Relaxed point defects in BiInO3 (R3c)

Each is one defect in a periodic cell, named by the atoms that it adds and removes. Nearby atoms may have rearranged, and its site needn't be the most stable one. Unless it was free, the lattice is the bulk crystal's, which may come from another functional.

O in place of one Bi atom (Bi11In12O37, charge -2, atomic moments summing to 0.9 μB), loosely relaxed in r2SCAN+rVV10:
60
Lattice="5.8424 -6.7462 -4.8165 -2.9212 8.4328 -4.8165 5.8424 6.7462 4.8165" pbc="T T T"
O 3.53 -0.056 -7.652
O 4.389 3.138 -7.304
Bi 2.953 4.984 -7.207
In 2.898 1.679 -6.589
O 5.334 -1.576 -5.595
O 2.341 3.541 -5.553
O 1.902 6.286 -5.591
O 4.772 1.186 -5.457
O 4.58 5.344 -5.521
Bi 5.715 3.395 -4.996
Bi 2.928 -1.679 -4.824
O 5.689 -4.89 -4.328
In 8.747 5.106 -4.06
In 5.875 -0.081 -4.027
In 2.897 5.063 -4.024
O 0.978 4.645 -3.252
O 1.33 8.712 -3.266
O 3.494 -3.237 -3.174
O 3.99 -0.521 -3.172
O 0.588 1.842 -3.185
O 4.269 3.613 -3.246
O 6.891 4.539 -3.214
O 3.468 6.901 -3.163
O 3.918 9.628 -3.223
O 7.153 -1.533 -3.126
O 6.504 1.711 -3.065
O 6.838 8.743 -2.737
Bi 2.972 1.599 -2.455
Bi 8.612 1.67 -2.513
Bi -0.119 6.722 -2.365
Bi 5.843 6.792 -2.361
Bi 2.885 11.772 -2.415
In 0.099 3.379 -1.732
In 5.872 3.384 -1.699
In 2.873 8.388 -1.66
In 2.896 -1.714 -1.606
In 8.828 -1.67 -1.623
O 2.023 2.964 -0.898
O 2.458 0.195 -0.829
O 8.294 0.217 -0.814
O 4.585 1.941 -0.825
O 7.817 2.916 -0.813
O 2.353 10.249 -0.827
O 4.544 12.011 -0.755
O 1.899 12.934 -0.828
O 5.255 5.14 -0.677
O 1.602 7.024 -0.686
O 7.421 6.973 -0.705
O 4.751 7.913 -0.728
O 10.55 2.081 -0.507
Bi 5.815 10.071 -0.082
Bi 5.775 0.036 -0.028
Bi 2.994 5.019 -0.029
In 2.801 1.638 0.722
In 8.759 1.625 0.805
In 5.844 6.712 0.842
O 3.523 3.521 1.563
O 7.201 5.297 1.636
O 3.914 6.283 1.611
O 4.249 10.35 1.613

O in place of one Bi atom (Bi11In12O37, charge -4, atomic moments summing to 0.9 μB), loosely relaxed in r2SCAN+rVV10:
60
Lattice="5.8424 -6.7462 -4.8165 -2.9212 8.4328 -4.8165 5.8424 6.7462 4.8165" pbc="T T T"
O 3.227 3.004 -8.556
O 3.556 -0.107 -7.738
Bi 3.005 4.924 -7.242
O 4.697 3.286 -7.025
In 2.905 1.68 -6.742
O 5.373 -1.631 -5.591
O 2.392 3.52 -5.586
O 4.697 1.082 -5.541
O 1.837 6.295 -5.53
O 4.632 5.444 -5.373
Bi 5.715 3.405 -4.891
In 5.849 -0.03 -4.032
In 2.864 5.091 -4.036
O 3.583 -3.248 -3.251
O 0.636 1.805 -3.252
O 1.283 8.705 -3.277
O 3.922 9.654 -3.256
O 7.214 -1.416 -3.19
O 3.962 -0.522 -3.2
O 4.199 3.705 -3.157
O 0.973 4.555 -3.231
O 6.907 4.583 -3.213
O 6.275 1.791 -3.089
O 3.418 6.934 -3.148
O 6.719 8.778 -2.667
Bi 8.724 1.694 -2.471
Bi 2.986 1.627 -2.43
Bi -0.1 6.667 -2.368
Bi 5.793 6.779 -2.392
In 2.908 -1.743 -1.665
In 0.002 3.244 -1.702
In 5.839 3.387 -1.675
In 2.853 8.433 -1.682
In 8.819 -1.666 -1.63
O 2.462 0.164 -0.876
O 10.239 1.967 -0.936
O 1.929 2.927 -0.859
O 2.269 10.286 -0.884
O 4.539 11.949 -0.884
O 1.941 12.978 -0.901
O 8.182 0.18 -0.815
O 4.522 1.981 -0.758
O 7.714 2.957 -0.782
O 7.426 6.962 -0.785
O 5.252 5.186 -0.717
O 1.576 7.069 -0.706
O 4.717 7.928 -0.733
Bi 8.795 5.047 -0.079
Bi 5.871 10.026 -0.126
Bi 5.742 0.034 -0.033
Bi 2.922 5.062 -0.028
In 2.706 1.609 0.726
In 8.847 1.622 0.708
In 2.912 11.829 0.666
In 5.864 6.693 0.791
O 3.479 3.573 1.523
O 4.232 10.307 1.498
O 7.21 5.247 1.562
O 3.949 6.32 1.607
Bi 5.779 3.34 2.302

O in place of one In atom (Bi12In11O37, charge +1), loosely relaxed in r2SCAN+rVV10:
60
Lattice="5.8424 -6.7462 -4.8165 -2.9212 8.4328 -4.8165 5.8424 6.7462 4.8165" pbc="T T T"
Bi 2.91 1.705 -9.3
O 3.749 -0.027 -8.139
O 4.054 3.013 -7.928
Bi 2.927 4.845 -7.136
O 3.007 1.434 -5.884
O 5.29 -1.552 -5.528
O 2.057 0.458 -5.537
O 4.313 1.083 -5.526
O 4.572 5.293 -5.55
O 1.933 6.437 -5.54
O 2.211 3.749 -5.399
Bi 2.98 -1.748 -4.771
Bi 5.755 3.396 -4.798
In 2.873 5.166 -3.972
In 5.903 -0.12 -3.898
O 6.839 4.561 -3.304
O 3.465 -3.221 -3.188
O 7.262 -1.53 -3.217
O 3.989 -0.492 -3.15
O 6.275 1.808 -3.162
O 0.663 1.923 -3.248
O 1.209 8.458 -3.234
O 3.851 9.703 -3.196
O 4.21 3.746 -3.1
O 0.848 4.94 -3.144
O 3.626 6.961 -3.135
O 7.011 8.744 -3.127
Bi 2.953 1.683 -2.453
Bi 5.812 6.836 -2.479
Bi 8.75 1.683 -2.435
Bi -0.121 6.715 -2.341
In -0.02 3.345 -1.666
In 2.868 8.436 -1.652
In 2.934 -1.661 -1.587
In 8.806 -1.707 -1.624
In 5.852 3.42 -1.633
O 1.927 3.008 -0.857
O 2.25 10.299 -0.887
O 4.56 11.983 -0.872
O 8.104 0.14 -0.812
O 2.323 0.229 -0.818
O 10.338 1.906 -0.832
O 7.733 2.919 -0.801
O 5.552 5.349 -0.762
O 4.872 8.008 -0.798
O 1.943 13.059 -0.797
O 4.549 1.96 -0.749
O 1.456 7.089 -0.744
Bi 5.826 0.028 -0.082
Bi 5.871 10.097 -0.125
Bi 2.933 5.011 0.004
In 2.944 1.668 0.735
In 8.694 1.684 0.735
In 2.929 11.704 0.673
In 5.822 6.777 0.863
O 3.549 3.541 1.566
O 7.212 5.405 1.633
O 3.944 6.321 1.642
O 4.228 10.307 1.606
Bi 5.878 3.42 2.342

O in place of one In atom (Bi12In11O37, charge +3, atomic moments summing to 1.8 μB), loosely relaxed in r2SCAN+rVV10:
60
Lattice="5.8424 -6.7462 -4.8165 -2.9212 8.4328 -4.8165 5.8424 6.7462 4.8165" pbc="T T T"
Bi 2.945 1.7 -9.272
O 3.675 0.074 -8.051
O 3.957 3.049 -7.994
O 5.087 1.19 -5.569
O 4.46 5.31 -5.603
O 1.814 6.073 -5.6
O 5.236 -1.629 -5.537
O 1.777 0.844 -5.465
O 2.247 3.142 -5.535
O 2.672 1.85 -5.176
Bi 5.755 3.315 -4.914
Bi 2.957 -1.646 -4.81
In 8.703 5.052 -4.107
In 5.878 -0.033 -4.007
In 2.903 5.104 -3.992
O 3.467 -3.175 -3.325
O 6.752 4.719 -3.3
O 7.025 8.623 -3.3
O 3.834 9.711 -3.279
O 7.15 -1.545 -3.203
O 0.59 1.91 -3.19
O 6.481 1.88 -3.18
O 3.646 6.929 -3.176
O 1.216 8.486 -3.2
O 3.992 -0.46 -3.083
O 4.138 3.58 -3.144
O 0.979 4.725 -3.13
Bi 5.903 -3.312 -2.503
Bi 8.696 1.66 -2.519
Bi 5.786 6.795 -2.454
Bi 2.911 1.712 -2.409
Bi -0.059 6.701 -2.33
In 5.88 3.42 -1.667
In 2.858 -1.717 -1.615
In 8.804 -1.674 -1.586
In -0.002 3.282 -1.6
In 2.867 8.417 -1.649
O 8.031 0.201 -0.871
O 7.856 2.988 -0.873
O 2.217 10.329 -0.869
O 4.463 11.958 -0.863
O 10.591 1.612 -0.757
O 1.938 2.938 -0.767
O 1.714 6.851 -0.772
O 2.012 0.078 -0.672
O 4.569 1.915 -0.727
O 5.475 5.326 -0.75
O 4.782 8.066 -0.718
O 2.029 13.415 -0.702
Bi 5.82 0 -0.08
Bi 2.962 5.011 -0.017
Bi 5.701 10.099 -0.004
In 8.741 1.685 0.672
In 2.931 1.666 0.795
In 5.774 6.773 0.907
O 7.177 5.381 1.628
O 3.867 6.281 1.629
O 4.194 10.363 1.626
O 3.523 3.501 1.74
Bi 5.868 3.366 2.29

O in place of one In atom (Bi12In11O37, charge -1, atomic moments summing to 1.7 μB), loosely relaxed in r2SCAN+rVV10:
60
Lattice="5.8424 -6.7462 -4.8165 -2.9212 8.4328 -4.8165 5.8424 6.7462 4.8165" pbc="T T T"
Bi 2.88 1.662 -9.219
O 3.458 0 -7.886
O 4.041 3.011 -7.884
Bi 2.946 4.879 -7.234
O 5.219 -1.579 -5.588
O 2.154 3.767 -5.588
O 4.465 5.311 -5.642
O 5.044 1.206 -5.533
O 1.859 6.471 -5.501
O 2.657 1.464 -5.231
Bi 5.738 3.303 -4.864
Bi 0.013 3.404 -4.892
Bi 2.984 -1.769 -4.779
In 8.719 4.98 -4.062
In 2.826 5.103 -4.053
In 5.901 -0.04 -4.029
O 7.233 -1.501 -3.29
O 6.809 4.59 -3.26
O 3.408 -3.198 -3.216
O 3.984 -0.465 -3.184
O 0.597 1.828 -3.234
O 6.384 1.854 -3.165
O 4.187 3.673 -3.193
O 0.938 4.584 -3.204
O 3.578 6.895 -3.198
O 1.331 8.668 -3.197
O 3.913 9.673 -3.169
O 7.008 8.736 -3.113
Bi 5.726 6.784 -2.564
Bi 2.911 1.684 -2.398
Bi 8.759 1.667 -2.429
Bi -0.205 6.759 -2.391
In -0.031 3.317 -1.677
In 5.865 3.417 -1.681
In 8.765 -1.721 -1.648
In 2.914 -1.645 -1.61
In 2.897 8.406 -1.65
O 8.144 0.123 -0.81
O 2.399 0.225 -0.756
O 10.326 1.928 -0.79
O 4.534 2.028 -0.765
O 7.747 2.929 -0.798
O 1.873 2.968 -0.789
O 5.571 5.335 -0.823
O 4.858 7.918 -0.843
O 2.338 10.27 -0.823
O 4.551 12.07 -0.761
O 1.896 13.03 -0.774
O 1.734 6.888 -0.75
O 7.697 7.288 -0.715
Bi 5.754 0.049 -0.063
Bi 2.912 5.055 -0.052
In 8.693 1.661 0.73
In 2.942 1.705 0.778
In 5.767 6.732 0.825
O 7.188 5.42 1.644
O 3.917 6.28 1.627
O 4.18 10.313 1.641
O 3.554 3.518 1.662
Bi 5.841 3.386 2.414

O in place of one In atom (Bi12In11O37, charge -3), loosely relaxed in r2SCAN+rVV10:
60
Lattice="5.8424 -6.7462 -4.8165 -2.9212 8.4328 -4.8165 5.8424 6.7462 4.8165" pbc="T T T"
Bi 2.888 1.678 -9.209
O 3.5 0.006 -7.92
O 4.077 3.028 -7.924
Bi 3.03 4.966 -7.28
O 5.289 -1.52 -5.575
O 5.033 1.245 -5.559
O 2.321 3.887 -5.606
O 4.521 5.382 -5.63
O 1.903 6.54 -5.554
O 2.05 1.545 -5.251
Bi 0.379 3.108 -4.961
Bi 5.751 3.329 -4.904
Bi 2.996 -1.691 -4.826
In 5.902 0.013 -4.043
In 2.898 5.171 -4.041
O 3.509 -3.163 -3.207
O 7.206 -1.393 -3.215
O 3.94 -0.405 -3.229
O 6.422 1.894 -3.211
O 4.192 3.641 -3.238
O 1.06 4.475 -3.222
O 6.847 4.617 -3.228
O 3.588 6.974 -3.223
O 1.339 8.704 -3.219
O 0.462 1.728 -3.067
O 6.993 8.757 -3.062
O 3.948 9.732 -3.121
Bi 2.827 1.667 -2.527
Bi 8.794 1.736 -2.392
Bi -0.152 6.811 -2.384
Bi 5.895 6.79 -2.443
Bi 2.953 11.793 -2.401
In -0.034 3.362 -1.678
In 5.823 3.385 -1.711
In 2.917 -1.693 -1.611
In 8.807 -1.676 -1.64
In 2.942 8.414 -1.648
O 2.315 0.176 -0.811
O 4.512 1.951 -0.848
O 7.694 2.913 -0.781
O 1.862 2.955 -0.804
O 5.317 5.198 -0.78
O 1.716 6.937 -0.789
O 4.834 7.902 -0.792
O 2.306 10.242 -0.796
O 4.532 12.001 -0.832
O 1.918 13.039 -0.77
O 8.204 0.144 -0.747
O 10.331 1.979 -0.722
O 7.373 6.943 -0.621
Bi 5.829 0.048 -0.058
Bi 2.904 5.038 -0.047
In 2.952 1.698 0.678
In 2.945 11.709 0.734
In 8.719 1.716 0.766
In 5.781 6.632 0.848
O 3.469 3.53 1.618
O 7.191 5.272 1.637
O 3.912 6.264 1.618
O 4.101 10.353 1.815

O in place of one In atom (Bi12In11O37, charge -5), loosely relaxed in r2SCAN+rVV10:
60
Lattice="5.8424 -6.7462 -4.8165 -2.9212 8.4328 -4.8165 5.8424 6.7462 4.8165" pbc="T T T"
Bi 2.856 1.674 -9.184
O 3.558 -0.011 -7.919
O 4.108 3.014 -7.834
Bi 3.081 4.911 -7.176
O 4.516 5.459 -5.575
O 5.352 -1.546 -5.539
O 5.164 1.216 -5.528
O 2.485 3.796 -5.478
O 1.861 6.446 -5.535
O 2.077 1.45 -5.331
Bi 0.407 3.167 -5.048
O 7.449 6.528 -5.038
Bi 3.06 -1.644 -4.869
Bi 5.824 3.297 -4.726
In 5.962 0.003 -4.007
In 2.93 5.147 -3.943
O 3.457 -3.148 -3.272
O 7.235 -1.421 -3.183
O 3.998 -0.422 -3.198
O 0.409 1.79 -3.179
O 3.568 7.016 -3.246
O 1.344 8.678 -3.218
O 3.859 9.811 -3.226
O 6.368 1.873 -3.058
O 1.076 4.54 -3.138
O 6.842 4.61 -3.082
O 4.154 3.623 -3.044
O 7.014 8.935 -3.016
Bi 5.949 6.756 -2.651
Bi 2.843 1.629 -2.532
Bi 8.789 1.844 -2.505
Bi -0.141 6.752 -2.408
In -0.037 3.335 -1.71
In 2.952 8.474 -1.663
In 2.859 -1.756 -1.635
In 8.84 -1.649 -1.612
In 5.775 3.436 -1.421
O 5.115 5.454 -1.007
O 4.406 1.793 -0.901
O 7.847 2.983 -0.894
O 4.883 8.102 -0.878
O 2.266 0.104 -0.821
O 8.132 0.203 -0.811
O 10.354 1.91 -0.807
O 1.82 2.86 -0.803
O 7.345 6.883 -0.815
O 1.843 6.881 -0.736
O 4.742 11.927 -0.656
O 2.203 9.95 -0.393
Bi 5.791 -0.037 -0.119
Bi 2.882 5.008 -0.064
In 2.972 11.738 0.539
In 2.908 1.621 0.674
In 8.707 1.729 0.674
In 5.756 6.74 0.666
O 7.194 5.387 1.542
O 4.022 6.095 1.589
O 3.431 3.43 1.698
Bi 5.777 3.457 1.717
O 4.052 10.468 1.89

O in place of one In atom (Bi12In11O37, charge +2, atomic moments summing to 0.9 μB), loosely relaxed in r2SCAN+rVV10:
60
Lattice="5.8424 -6.7462 -4.8165 -2.9212 8.4328 -4.8165 5.8424 6.7462 4.8165" pbc="T T T"
Bi 2.916 1.775 -9.286
O 3.958 0.001 -8.093
O 4.011 3.088 -7.939
O 5.211 -1.586 -5.577
O 5.115 1.198 -5.585
O 4.442 5.293 -5.637
O 1.828 6.016 -5.596
O 1.767 0.887 -5.46
O 2.285 3.17 -5.479
O 2.71 1.859 -5.201
Bi 5.795 3.339 -4.863
Bi 2.897 -1.644 -4.773
In 8.74 5.036 -4.103
In 5.891 -0.03 -3.995
In 2.901 5.114 -3.988
O 3.395 -3.141 -3.29
O 6.828 4.69 -3.252
O 3.762 9.65 -3.308
O 7.155 -1.575 -3.242
O 0.582 1.926 -3.192
O 6.419 1.875 -3.17
O 3.676 6.938 -3.206
O 1.132 8.303 -3.176
O 6.95 8.723 -3.2
O 4.013 -0.472 -3.118
O 4.174 3.686 -3.119
O 0.905 4.923 -3.105
Bi 5.924 -3.374 -2.518
Bi 8.734 1.694 -2.453
Bi 5.812 6.843 -2.471
Bi 2.941 1.636 -2.373
Bi -0.044 6.685 -2.269
In 5.858 3.454 -1.653
In 2.857 8.383 -1.682
In 2.895 -1.724 -1.581
In 8.769 -1.711 -1.609
In -0.024 3.317 -1.63
O 8.007 0.163 -0.851
O 2.235 10.238 -0.871
O 4.478 11.936 -0.875
O 2.374 0.168 -0.754
O 10.368 1.845 -0.791
O 1.9 2.953 -0.786
O 7.778 2.993 -0.836
O 1.704 6.795 -0.825
O 1.905 13.045 -0.785
O 4.592 1.949 -0.713
O 5.491 5.366 -0.725
O 4.789 8.08 -0.746
Bi 5.841 -0.014 -0.126
Bi 5.693 10.077 -0.059
Bi 2.977 4.948 -0.032
In 8.662 1.724 0.715
In 2.956 1.609 0.791
In 5.753 6.79 0.91
O 4.209 10.335 1.578
O 3.497 3.473 1.667
O 7.169 5.448 1.681
O 3.864 6.275 1.65
Bi 5.792 3.42 2.352

O in place of one In atom (Bi12In11O37, charge -2, atomic moments summing to 0.9 μB), loosely relaxed in r2SCAN+rVV10:
60
Lattice="5.8424 -6.7462 -4.8165 -2.9212 8.4328 -4.8165 5.8424 6.7462 4.8165" pbc="T T T"
Bi 2.894 1.673 -9.206
O 3.45 -0.011 -7.903
O 4.091 3 -7.898
Bi 2.946 4.869 -7.197
O 5.224 -1.55 -5.575
O 4.488 5.328 -5.628
O 1.882 6.457 -5.551
O 5.024 1.225 -5.487
O 2.208 3.768 -5.521
O 2.505 1.342 -5.351
Bi 5.748 3.303 -4.874
Bi 0.067 3.38 -4.87
Bi 2.965 -1.724 -4.788
In 8.734 4.969 -4.077
In 5.907 -0.034 -4.017
In 2.858 5.131 -4.022
O 7.226 -1.481 -3.259
O 3.435 -3.176 -3.214
O 3.964 -0.437 -3.185
O 0.587 1.832 -3.18
O 6.419 1.862 -3.17
O 4.192 3.65 -3.201
O 0.958 4.612 -3.192
O 6.827 4.607 -3.236
O 3.585 6.938 -3.218
O 1.334 8.679 -3.22
O 3.924 9.696 -3.179
O 7.007 8.78 -3.092
Bi 2.891 1.671 -2.506
Bi 5.836 6.815 -2.487
Bi 8.781 1.686 -2.427
Bi -0.215 6.812 -2.366
In 8.778 -1.712 -1.653
In -0.012 3.353 -1.655
In 5.851 3.409 -1.687
In 2.912 8.397 -1.663
In 2.911 -1.652 -1.605
O 8.177 0.144 -0.81
O 2.346 0.214 -0.791
O 4.55 1.985 -0.799
O 10.341 1.955 -0.78
O 7.747 2.944 -0.804
O 1.898 2.99 -0.803
O 5.439 5.282 -0.795
O 1.705 6.906 -0.77
O 4.827 7.934 -0.81
O 2.325 10.248 -0.817
O 4.559 12.03 -0.774
O 1.902 13.022 -0.787
O 7.423 7.083 -0.681
Bi 5.796 0.034 -0.06
Bi 2.923 5.054 -0.056
In 2.959 1.712 0.707
In 8.706 1.697 0.728
In 5.792 6.721 0.841
O 3.554 3.532 1.627
O 3.924 6.296 1.632
O 4.204 10.325 1.646
O 7.169 5.352 1.668
Bi 5.846 3.372 2.402

Bi in place of one O atom (Bi13In12O35, charge +1), loosely relaxed in r2SCAN+rVV10:
60
Lattice="5.8424 -6.7462 -4.8165 -2.9212 8.4328 -4.8165 5.8424 6.7462 4.8165" pbc="T T T"
O 3.786 0.093 -8.299
O 3.732 2.888 -8.126
In 2.806 1.244 -6.903
O 4.8 1.202 -5.704
O 5.351 -1.561 -5.605
O 1.877 6.287 -5.587
O 4.551 5.421 -5.398
Bi 3.012 -1.731 -4.824
Bi 2.883 8.573 -4.678
Bi 2.593 2.57 -4.647
Bi 5.799 3.48 -4.638
In 5.79 0.044 -4.065
In 8.759 5.074 -4.11
In 2.84 5.226 -3.918
O 7.126 8.366 -3.578
O 0.736 1.895 -3.39
O 0.877 4.662 -3.252
O 3.637 -3.292 -3.166
O 7.045 -1.381 -3.057
O 3.971 -0.495 -3.126
O 6.985 4.598 -3.123
O 4.018 9.708 -3.109
O 6.108 1.876 -2.997
O 3.297 7.032 -3.048
O 1.298 8.837 -3.019
O 4.436 4.128 -2.887
Bi 8.7 1.669 -2.453
Bi 5.887 -3.217 -2.366
Bi 5.626 6.516 -2.444
Bi 0.099 6.786 -2.401
Bi 3.363 1.596 -1.993
In 0.079 3.355 -1.734
In 2.917 -1.739 -1.643
In 8.744 -1.604 -1.517
In 2.88 8.497 -1.506
In 5.947 3.474 -1.441
O 10.388 1.894 -0.96
O 7.352 6.572 -1.034
O 4.46 12.01 -0.922
O 8.077 0.268 -0.801
O 4.818 8.014 -0.76
O 2.263 10.368 -0.775
O 1.931 13.102 -0.829
O 1.908 2.852 -0.731
O 7.847 2.988 -0.714
O 2.556 0.083 -0.591
O 5.126 5.244 -0.582
O 1.646 7.064 -0.579
O 4.711 2.195 -0.271
Bi 5.578 10.168 -0.169
Bi 2.864 5.061 0.086
In 8.846 1.628 0.761
In 5.88 6.742 0.757
In 2.779 1.704 1.011
O 4.211 10.307 1.539
O 7.18 5.297 1.644
O 3.932 6.371 1.701
O 3.317 3.597 1.788
Bi 5.731 3.383 2.305
Bi 5.899 6.773 4.526

Bi in place of one O atom (Bi13In12O35, charge +3), loosely relaxed in r2SCAN+rVV10:
60
Lattice="5.8424 -6.7462 -4.8165 -2.9212 8.4328 -4.8165 5.8424 6.7462 4.8165" pbc="T T T"
O 3.617 0.162 -8.098
O 3.83 3.113 -8.139
Bi 2.647 3.058 -6.36
In 3.496 0.458 -6.03
O 5.105 -1.227 -5.866
O 5.351 1.45 -5.855
O 4.275 5.329 -5.734
O 1.785 6.496 -5.518
Bi 5.946 3.473 -4.85
Bi 8.732 8.45 -4.775
In 5.968 0.158 -4.219
In 8.747 5.041 -3.981
In 2.974 5.241 -4.028
O 6.407 1.983 -3.271
O 1.101 4.589 -3.274
O 4.203 -0.703 -3.241
O 4.088 3.626 -3.248
O 3.545 7.041 -3.216
O 1.387 8.828 -3.213
O 7.223 -1.079 -3.065
O 0.569 1.888 -3.136
O 6.878 4.674 -3.052
O 3.937 9.706 -3.068
O 3.295 -3.308 -2.971
O 7.185 8.774 -2.945
Bi 0.327 6.788 -2.685
Bi 5.605 -2.595 -2.614
Bi 2.835 1.784 -2.407
Bi 5.869 6.729 -2.365
Bi 2.842 11.751 -2.353
Bi 8.782 1.566 -2.294
In 5.744 3.368 -1.688
In -0.049 3.487 -1.625
In 2.979 8.423 -1.595
In 8.746 -1.746 -1.545
In 2.767 -1.641 -1.524
O 1.768 6.829 -0.933
O 4.424 2.005 -0.755
O 1.87 3.015 -0.846
O 5.173 5.231 -0.784
O 2.181 0.203 -0.7
O 10.272 2.146 -0.681
O 7.394 6.672 -0.719
O 4.859 8.012 -0.684
O 2.328 10.221 -0.691
O 4.473 11.992 -0.699
O 1.855 12.971 -0.679
O 8.355 0.114 -0.629
O 7.498 2.767 -0.619
Bi 5.86 0.193 0.005
Bi 3.03 5.06 0.043
Bi 5.686 10.114 0.023
Bi 8.542 4.649 0.124
In 2.863 1.746 0.791
In 8.744 1.598 0.893
In 5.855 6.762 0.855
O 4.248 10.322 1.604
O 3.441 3.531 1.744
O 7.123 5.278 1.704
O 4.007 6.311 1.748

Bi in place of one O atom (Bi13In12O35, charge +5), loosely relaxed in r2SCAN+rVV10:
60
Lattice="5.8424 -6.7462 -4.8165 -2.9212 8.4328 -4.8165 5.8424 6.7462 4.8165" pbc="T T T"
O 3.736 0.105 -8.261
O 3.843 3.089 -7.645
In 3.009 1.379 -6.828
O 4.802 1.067 -5.7
O 5.356 -1.664 -5.571
O 4.45 5.407 -5.582
O 1.72 5.651 -5.633
Bi 5.796 3.452 -4.858
Bi 2.971 -1.709 -4.84
Bi 2.951 8.606 -4.683
Bi 2.302 2.467 -4.209
In 8.651 5.11 -4.09
In 5.822 0.048 -4.026
In 3.008 5.38 -3.976
In -0.106 10.109 -3.615
O 7.246 8.624 -3.447
O 3.541 -3.189 -3.338
O 4.142 3.712 -3.258
O 6.719 4.784 -3.286
O 6.292 1.961 -3.18
O 1.324 4.22 -3.246
O 3.986 9.762 -3.18
O 7.143 -1.355 -3.136
O 4.033 -0.47 -3.017
O 0.722 1.633 -3.02
O 3.517 7.085 -3.02
O 1.284 8.712 -2.979
Bi 5.915 -3.197 -2.586
Bi 8.697 1.706 -2.527
Bi 0.097 6.64 -2.36
Bi 5.751 6.882 -2.378
Bi 3.236 1.41 -1.781
In 2.945 -1.822 -1.674
In 5.891 3.515 -1.671
In 8.72 -1.583 -1.567
In 0.069 3.258 -1.649
In 2.807 8.501 -1.482
O 10.342 1.823 -0.971
O 7.836 3.106 -0.886
O 4.428 11.987 -0.913
O 8.029 0.308 -0.841
O 5.235 5.345 -0.812
O 2.25 10.413 -0.779
O 1.931 13.245 -0.837
O 1.618 6.965 -0.666
O 7.415 7.289 -0.735
O 4.718 8.161 -0.654
O 1.866 2.669 -0.528
O 2.688 -0.075 -0.438
O 4.749 2.135 -0.436
Bi 5.483 10.255 -0.232
Bi 2.858 5.042 0.048
In 8.811 1.714 0.655
In 5.781 6.69 0.803
O 4.294 10.444 1.508
O 7.169 5.295 1.633
O 3.871 6.327 1.61
O 3.413 3.598 1.785
Bi 5.734 3.424 2.258
Bi 5.831 6.746 4.556

Bi in place of one O atom (Bi13In12O35, charge -1), loosely relaxed in r2SCAN+rVV10:
60
Lattice="5.8424 -6.7462 -4.8165 -2.9212 8.4328 -4.8165 5.8424 6.7462 4.8165" pbc="T T T"
O 3.78 0.102 -8.159
O 3.919 2.901 -8.132
In 3.071 1.251 -6.588
Bi 1.835 3.397 -5.741
O 1.998 6.568 -5.667
O 4.932 1.265 -5.585
O 4.539 5.389 -5.567
O 5.393 -1.468 -5.432
Bi 5.809 3.422 -4.821
In 5.83 0.103 -3.975
In 2.869 5.128 -3.971
In 8.714 5.083 -3.975
O 7.211 8.269 -3.408
O 3.624 -3.158 -3.254
O 3.89 -0.341 -3.231
O 4.284 3.687 -3.166
O 6.805 4.691 -3.156
O 3.348 6.95 -3.152
O 1.394 8.839 -3.169
O 6.462 1.956 -3.15
O 7.226 -1.129 -2.996
O 0.349 1.734 -3.011
O 0.875 4.64 -3.027
O 4.108 9.679 -2.973
Bi 6.061 -3.158 -2.614
Bi 2.886 1.693 -2.458
O 9.685 3.898 -2.474
Bi 5.785 6.655 -2.452
Bi 0.193 6.707 -2.364
Bi 2.99 11.776 -2.384
Bi 8.736 1.71 -2.248
In 2.983 -1.698 -1.694
In 5.822 3.364 -1.598
In 2.919 8.449 -1.603
In 8.843 -1.644 -1.545
In 0.01 3.389 -1.489
O 7.401 6.687 -0.912
O 2.391 0.169 -0.843
O 4.481 1.917 -0.838
O 1.927 2.941 -0.778
O 4.544 12.046 -0.831
O 1.949 12.983 -0.763
O 8.258 0.194 -0.656
O 5.167 5.145 -0.71
O 1.673 7.06 -0.671
O 4.796 7.872 -0.708
O 10.401 1.943 -0.604
O 7.668 2.858 -0.63
O 2.422 10.254 -0.611
Bi 0.073 0.018 -0.148
Bi 8.863 4.886 -0.135
Bi 5.86 0.065 0.003
Bi 2.947 5.106 0.094
Bi 5.221 9.91 0.265
In 2.91 1.69 0.746
In 5.909 6.626 0.78
In 8.918 1.581 0.989
O 7.173 5.183 1.64
O 3.336 3.546 1.684
O 4.036 6.236 1.699

Bi in place of one O atom (Bi13In12O35, charge +2, atomic moments summing to 0.8 μB), loosely relaxed in r2SCAN+rVV10:
60
Lattice="5.8424 -6.7462 -4.8165 -2.9212 8.4328 -4.8165 5.8424 6.7462 4.8165" pbc="T T T"
Bi 2.954 1.738 -9.455
O 3.867 3.142 -8.08
O 3.633 0.176 -7.914
Bi 2.464 2.96 -6.11
O 5.213 -1.261 -5.808
In 3.513 0.475 -5.765
O 5.379 1.427 -5.85
O 4.36 5.432 -5.695
O 1.861 6.546 -5.67
O 7.715 6.234 -5.465
Bi 5.943 3.474 -4.903
In 5.992 0.132 -4.173
In 2.932 5.25 -4.075
In 8.755 5.101 -3.93
O 3.909 -0.215 -3.596
O 4.12 3.638 -3.365
O 6.454 1.987 -3.293
O 1.082 4.549 -3.317
O 3.494 7.043 -3.25
O 1.392 8.838 -3.218
O 7.216 -1.138 -3.066
O 0.413 1.84 -3.104
O 6.855 4.66 -3.091
O 3.394 -3.245 -3.038
O 3.973 9.711 -3.048
O 7.194 8.765 -2.922
Bi 5.839 -2.892 -2.598
Bi 0.277 6.78 -2.646
Bi 2.786 1.785 -2.438
Bi 5.86 6.702 -2.414
Bi 8.816 1.605 -2.291
Bi 2.866 11.756 -2.304
In 5.723 3.344 -1.745
In 8.815 -1.684 -1.553
In 2.819 -1.644 -1.609
In -0.051 3.486 -1.591
In 2.973 8.42 -1.609
O 1.79 6.84 -0.91
O 2.232 0.202 -0.777
O 4.392 1.995 -0.83
O 1.835 3.037 -0.785
O 5.149 5.186 -0.84
O 7.36 6.596 -0.786
O 4.855 7.915 -0.738
O 4.479 12.102 -0.684
O 8.333 0.132 -0.613
O 10.277 2.117 -0.635
O 7.47 2.745 -0.629
O 2.405 10.222 -0.645
Bi 5.881 0.179 -0.006
Bi 8.534 4.597 0.021
Bi 3.013 5.048 0.023
Bi 5.559 10.052 0.053
In 2.88 1.748 0.777
In 5.856 6.703 0.815
In 8.771 1.6 0.914
O 7.133 5.208 1.631
O 3.445 3.537 1.747
O 4.006 6.303 1.723
O 4.13 10.394 1.808
